Relaxed crystal structures

TiO(SeO3) (P21/c), relaxed in r2SCAN+rVV10:
{"group": "P2_1/c", "cell": {"a": 4, "b": 10.358, "c": 8.535, "beta": 111.05}, "sites": [["Ti", "4e", 0.1137, 0.1259, 0.1294], ["Se", "4e", 0.2935, 0.8893, 0.3265], ["O", "4e", 0.5404, 0.1423, 0.1353], ["O", "4e", 0.1422, 0.9133, 0.1092], ["O", "4e", 0.1933, 0.0474, 0.3527], ["O", "4e", 1.0692, 0.3102, 0.1604]]}

TiO(SeO3) (P21/c), relaxed in r2SCAN+rVV10:
{"group": "P2_1/c", "cell": {"a": 5.649, "b": 5.065, "c": 11.141, "beta": 94.82}, "sites": [["Ti", "4e", 0.8512, 0.2851, 0.9933], ["Se", "4e", 0.6746, 0.7464, 0.171], ["O", "4e", 0.1125, 0.4351, 0.0951], ["O", "4e", 0.8846, 0.9118, 0.0886], ["O", "4e", 0.6547, 0.4355, 0.1116], ["O", "4e", 0.4193, 0.878, 0.1077]]}

Bi2O(SeO3)2 (P42/ncm), relaxed in r2SCAN+rVV10:
{"group": "P4_2/ncm", "origin": 2, "cell": {"a": 10.803, "c": 5.363}, "sites": [["Bi", "8h", 0.8734, 0.1266, 0], ["Se", "8i", 0.1295, 0.1295, 0.5307], ["O", "4b", 0.75, 0.25, 0.75], ["O", "8i", 0.0743, 0.0743, 0.8073], ["O", "16j", -0.003, 0.1755, 0.3812]]}

TiTeSe2O8 (Ibca), relaxed in r2SCAN+rVV10:
{"group": "Ibca", "cell": {"a": 10.751, "b": 10.83, "c": 10.991}, "sites": [["Ti", "8a", 0, 0, 0], ["Te", "8c", 0.2067, 0, 0.25], ["Se", "8d", 0.25, 0.1936, 0], ["Se", "8e", 0, 0.25, 0.1885], ["O", "16f", 0.4393, 0.1385, 0.4034], ["O", "16f", 0.4037, 0.4363, 0.133], ["O", "16f", 0.1403, 0.4018, 0.4396], ["O", "16f", 0.17, 0.174, 0.1675]]}

BiNbO2(SeO3)2 (Aem2), relaxed in r2SCAN+rVV10:
{"group": "Aem2", "cell": {"a": 10.852, "b": 7.637, "c": 7.963}, "sites": [["Bi", "4a", 0, 0, 0], ["Nb", "4b", 0.5, 0, 0.534], ["Se", "4c", 0.2041, 0.25, 0.1809], ["Se", "4c", 0.2677, 0.25, 0.6481], ["O", "8d", 0.1165, 0.0767, 0.249], ["O", "4c", 0.1455, 0.25, 0.98], ["O", "4c", 0.1165, 0.25, 0.5874], ["O", "8d", 0.3164, 0.0766, 0.526], ["O", "4b", 0.5, 0, 0.7628], ["O", "4c", 0.5422, 0.25, 0.5103]]}

TiO(SeO3) (P212121), relaxed in r2SCAN+rVV10:
{"group": "P2_12_12_1", "cell": {"a": 9.105, "b": 8.978, "c": 3.788}, "sites": [["Ti", "4a", 0.8763, 0.969, 0.4876], ["Se", "4a", 0.8057, 0.32, 0.3112], ["O", "4a", 0.6603, 0.031, 0.4775], ["O", "4a", 0.9204, 0.181, 0.4447], ["O", "4a", 0.6971, 0.242, -0.0032], ["O", "4a", 0.9241, 0.415, 0.0296]]}

TiTeSe2O8 (C2/c), relaxed in r2SCAN+rVV10:
{"group": "I2/a", "cell": {"a": 11.216, "b": 10.974, "c": 10.907, "beta": 91.57}, "sites": [["Ti", "4a", 0, 0, 0], ["Ti", "4b", 0, 0.5, 0], ["Te", "4e", 0.25, 0.2021, 0], ["Te", "4e", 0.25, 0.703, 0], ["Se", "8f", 0.0337, 0.2419, 0.1886], ["Se", "8f", 0.1858, 0.9721, 0.2599], ["O", "8f", 0.4125, 0.4532, 0.1476], ["O", "8f", 0.1346, 0.4078, 0.4387], ["O", "8f", 0.438, 0.1445, 0.4144], ["O", "8f", 0.1745, 0.1777, 0.1739], ["O", "8f", 0.4007, 0.5671, 0.3649], ["O", "8f", 0.1358, 0.5924, 0.0573], ["O", "8f", 0.4531, 0.8607, 0.1013], ["O", "8f", 0.1741, 0.8268, 0.3249]]}

TiTeSe2O8 (Aem2), relaxed in r2SCAN+rVV10:
{"group": "Aem2", "cell": {"a": 9.938, "b": 7.539, "c": 7.849}, "sites": [["Te", "4a", 0, 0, 0.02], ["Ti", "4b", 0.5, 0, 0.4751], ["Se", "4c", 0.2371, 0.25, 0.1232], ["Se", "4c", 0.2826, 0.25, 0.6056], ["O", "8d", 0.1237, 0.0728, 0.2025], ["O", "4c", 0.1575, 0.25, 0.9342], ["O", "4c", 0.0969, 0.25, 0.5751], ["O", "8d", 0.303, 0.0786, 0.4689], ["O", "4b", 0.5, 0, 0.7021], ["O", "4c", 0.5572, 0.25, 0.4598]]}

Hf2O3Se (P21), relaxed in r2SCAN+rVV10:
{"group": "P2_1", "cell": {"a": 5.572, "b": 5.877, "c": 5.379, "beta": 98.14}, "sites": [["Hf", "2a", 0.0213, 0.071, 0.8043], ["Hf", "2a", 0.4624, 0.8891, 0.3668], ["Se", "2a", 0.3624, 0.3187, 0.0823], ["O", "2a", 0.2569, 0.6215, 0.5005], ["O", "2a", 0.7281, 0.6165, 0.4331], ["O", "2a", 0.8455, 0.3448, 0.91]]}
